Relaxed point defects in Ti3ZnO (Cmcm)

Each is one defect in a periodic cell, named by the atoms that it adds and removes. Nearby atoms may have rearranged, and its site needn't be the most stable one. Unless it was free, the lattice is the bulk crystal's, which may come from another functional.

One interstitial He atom (HeO4Ti12Zn4), relaxed in r2SCAN with the lattice free:
21
Lattice="-1.5437 -5.2897 0.0061 -6.1843 0.0028 0.0036 -15.4558 0.015 -8.3342" pbc="T T T"
Ti -16.842 -1.357 -7.953
Ti -20.174 -1.335 -7.997
Ti -13.858 -4.909 -6.308
Ti -16.983 -4.797 -6.274
Zn -15.362 -2.701 -6.222
Zn -12.393 -2.698 -6.181
Ti -10.778 -1.356 -4.547
Ti -13.89 -1.333 -4.509
O -12.338 -0.005 -4.207
O -9.238 0.007 -4.228
Ti -12.339 -3.971 -3.868
Ti -9.233 -3.922 -3.841
Ti -9.238 -0.416 -2.159
Zn -10.848 -2.622 -2.145
Zn -7.624 -2.628 -2.138
Ti -6.154 -0.433 -2.127
Ti -3.068 -4.019 -0.404
Ti -6.135 -3.891 -0.313
He -3.04 -2.22 -0.189
O -3.082 -0.06 -0.087
O -7.674 -5.263 -0.047
